Relaxed structures: Fm-3m PbS(110) on P2/c InTaO4(110)

3 cells of PbS(110) on 2 of InTaO4(110), with [1-12] along [1-10]; the film is strained by +3.7% and +0.1% in the plane and −1.0% along its normal. The learned potential PET-MAD placed the film on the substrate, for up to three pairs of terminations. DFT then relaxed up to 6 Å on each side of the interface, with the rest of the substrate held and the rest of the film rigid, and the same atoms of each slab alone.

The interface (20 In, 80 O, 33 Pb, 33 S and 20 Ta atoms), relaxed in r2SCAN+rVV10:
186
Lattice="-0.1122 7.5374 0 -10.3241 0 0 0 0 56" pbc="T T F"
O -8.974 1.103 7.465
O -3.812 1.103 7.465
O -8.515 4.595 7.523
O -3.353 4.595 7.523
In -8.726 6.629 8.103
In -3.564 6.629 8.103
Ta -8.996 2.865 8.187
Ta -3.834 2.865 8.187
O -5.554 3.23 8.607
O -0.392 3.23 8.607
O -6.874 7.229 8.735
O -1.712 7.229 8.735
O -8.117 2.599 9.812
O -2.955 2.599 9.812
O -9.749 6.267 9.911
O -4.587 6.267 9.911
In -6.273 3.436 10.534
In -1.111 3.436 10.534
Ta -6.271 7.185 10.47
Ta -1.109 7.185 10.47
O -5.437 1.384 10.717
O -0.275 1.384 10.717
O -7.209 5.309 10.742
O -2.047 5.309 10.742
O -7.823 0.034 11.516
O -2.661 0.034 11.516
O -9.64 3.963 11.583
O -4.478 3.963 11.583
In -8.837 1.865 11.795
In -3.675 1.865 11.795
Ta -8.861 5.675 11.777
Ta -3.699 5.675 11.777
O -5.333 6.632 12.314
O -0.171 6.632 12.314
O -7.071 2.865 12.479
O -1.909 2.865 12.479
O -8.115 5.548 13.507
O -2.953 5.548 13.507
O -9.806 1.784 13.665
O -4.644 1.784 13.665
Ta -6.284 2.767 14.198
Ta -1.122 2.767 14.198
In -6.34 6.556 14.181
In -1.178 6.556 14.181
O -7.225 0.878 14.422
O -2.063 0.878 14.422
O -5.534 4.492 14.39
O -0.372 4.492 14.39
O -7.925 3.117 15.26
O -2.763 3.117 15.26
O -9.728 7.04 15.292
O -4.566 7.04 15.292
Ta -8.865 1.229 15.484
Ta -3.703 1.229 15.484
In -8.921 4.977 15.501
In -3.759 4.977 15.501
O -5.344 2.212 16.017
O -0.181 2.212 16.017
O -7.147 5.985 16.175
O -1.985 5.985 16.175
O -8.115 1.113 17.217
O -2.953 1.113 17.217
O -9.918 4.886 17.375
O -4.756 4.886 17.375
In -6.34 2.121 17.89
In -1.178 2.121 17.89
Ta -6.397 5.87 17.907
Ta -1.234 5.87 17.907
O -5.534 0.058 18.099
O -0.372 0.058 18.099
O -7.337 3.981 18.132
O -2.175 3.981 18.132
O -9.728 2.606 19.001
O -4.566 2.606 19.001
O -8.037 6.22 18.969
O -2.875 6.22 18.969
In -8.921 0.543 19.21
In -3.759 0.543 19.21
Ta -8.977 4.332 19.194
Ta -3.816 4.332 19.194
O -5.456 5.315 19.726
O -0.294 5.315 19.726
O -7.147 1.551 19.884
O -1.985 1.551 19.884
O -8.241 4.213 20.919
O -3.029 4.236 20.913
O -9.92 0.44 21.075
O -4.775 0.457 21.098
In -6.462 5.239 21.547
Ta -1.216 1.396 21.609
Ta -6.418 1.451 21.62
In -1.256 5.23 21.629
O -0.486 3.132 21.836
O -5.625 3.156 21.803
O -7.456 7.101 21.8
O -2.291 7.048 21.931
O -2.857 1.729 22.699
O -8.054 1.826 22.667
O -9.834 5.73 22.725
In -3.784 3.616 22.835
O -4.725 5.682 22.751
In -9.052 3.672 22.949
Ta -4.003 7.43 22.936
Ta -9.028 7.432 22.954
O -0.258 0.851 23.441
O -5.543 0.864 23.485
O -7.262 4.72 23.468
O -2.04 4.533 23.649
O -8.261 7.4 24.631
O -4.586 3.568 24.733
O -3.495 7.333 24.723
O -9.818 3.917 24.898
Ta -6.247 4.273 24.981
In -1.444 0.452 25.101
Ta -1.22 4.261 25.329
In -6.511 0.814 25.42
O -1.684 2.387 25.664
O -7.193 2.852 25.659
O -1.183 6.122 25.816
O -6.07 5.712 26.172
Pb -4.083 6.406 27.35
S -5.339 1.178 27.526
S -1.781 4.139 27.949
Pb -0.316 1.839 27.977
S -8.956 6.708 28.002
Pb -7.485 4.486 28.057
S -2.021 0.503 29.686
Pb -7.148 0.419 29.761
Pb -3.687 2.918 29.817
S -5.476 5.45 29.771
Pb -0.412 5.669 29.826
S -8.959 2.916 29.953
S -2.074 3.974 31.898
Pb -3.851 6.795 31.941
S -5.294 1.572 31.98
Pb -0.339 1.726 31.966
Pb -7.226 4.254 32.009
S -8.804 6.593 32.021
Pb -7.129 0.403 34.023
S -1.966 0.403 34.023
S -8.887 2.915 34.023
Pb -3.725 2.915 34.023
S -5.483 5.428 34.023
Pb -0.321 5.428 34.023
S -5.427 1.659 36.104
Pb -0.265 1.659 36.104
Pb -7.185 4.171 36.104
S -2.023 4.171 36.104
S -8.943 6.684 36.104
Pb -3.781 6.684 36.104
Pb -7.129 0.403 38.184
S -1.966 0.403 38.184
S -8.887 2.915 38.184
Pb -3.725 2.915 38.184
S -5.483 5.428 38.184
Pb -0.321 5.428 38.184
S -5.427 1.659 40.264
Pb -0.265 1.659 40.264
Pb -7.185 4.171 40.264
S -2.023 4.171 40.264
S -8.943 6.684 40.264
Pb -3.781 6.684 40.264
Pb -7.129 0.403 42.345
S -1.966 0.403 42.345
S -8.887 2.915 42.345
Pb -3.725 2.915 42.345
S -5.483 5.428 42.345
Pb -0.321 5.428 42.345
S -5.325 1.483 44.331
S -1.921 3.995 44.331
S -8.841 6.508 44.331
Pb -0.337 1.787 44.355
Pb -7.257 4.299 44.355
Pb -3.853 6.812 44.355
Pb -7.195 0.475 46.647
Pb -3.791 2.987 46.647
Pb -0.387 5.5 46.647
S -2.027 0.515 46.707
S -8.947 3.027 46.707
S -5.543 5.54 46.707
S -5.405 1.58 48.467
Pb -0.445 1.952 48.525
S -2.001 4.093 48.467
Pb -7.365 4.464 48.525
S -8.921 6.605 48.467
Pb -3.961 6.976 48.525

The strained slab of Fm-3m PbS(110) alone (33 Pb and 33 S atoms), relaxed in r2SCAN+rVV10:
66
Lattice="-0.1122 7.5374 0 -10.3241 0 0 0 0 34.56" pbc="T T F"
Pb -0.074 1.362 6.96
S -5.449 1.733 7.021
Pb -6.995 3.874 6.96
S -2.045 4.245 7.021
Pb -3.591 6.387 6.96
S -8.965 6.757 7.021
Pb -7.042 0.297 8.837
S -1.921 0.307 8.772
S -8.841 2.819 8.772
Pb -3.639 2.81 8.837
S -5.437 5.332 8.772
Pb -0.234 5.323 8.837
Pb -0.194 1.543 11.113
S -5.536 1.851 11.139
Pb -7.114 4.056 11.113
S -2.132 4.364 11.139
Pb -3.711 6.568 11.113
S -9.052 6.876 11.14
Pb -7.139 0.423 13.124
S -1.977 0.423 13.124
S -8.897 2.936 13.124
Pb -3.735 2.936 13.124
S -5.493 5.448 13.124
Pb -0.331 5.448 13.124
S -5.437 1.679 15.204
Pb -0.275 1.679 15.204
Pb -7.195 4.192 15.204
S -2.033 4.192 15.204
S -8.953 6.704 15.204
Pb -3.791 6.704 15.204
Pb -7.139 0.423 17.285
S -1.977 0.423 17.285
S -8.897 2.936 17.285
Pb -3.735 2.936 17.285
S -5.493 5.448 17.285
Pb -0.331 5.448 17.285
S -5.437 1.679 19.365
Pb -0.275 1.679 19.365
Pb -7.195 4.192 19.365
S -2.033 4.192 19.365
S -8.953 6.704 19.365
Pb -3.791 6.704 19.365
Pb -7.139 0.423 21.445
S -1.977 0.423 21.445
S -8.897 2.936 21.445
Pb -3.735 2.936 21.445
S -5.493 5.448 21.445
Pb -0.331 5.448 21.445
S -5.335 1.504 23.432
S -1.931 4.016 23.432
S -8.851 6.528 23.432
Pb -0.347 1.808 23.456
Pb -7.268 4.32 23.456
Pb -3.864 6.832 23.456
Pb -7.206 0.496 25.748
Pb -3.802 3.008 25.748
Pb -0.398 5.521 25.748
S -2.037 0.535 25.807
S -8.957 3.048 25.807
S -5.553 5.56 25.807
S -5.415 1.601 27.567
Pb -0.455 1.972 27.625
S -2.011 4.113 27.567
Pb -7.375 4.485 27.625
S -8.931 6.626 27.567
Pb -3.971 6.997 27.625
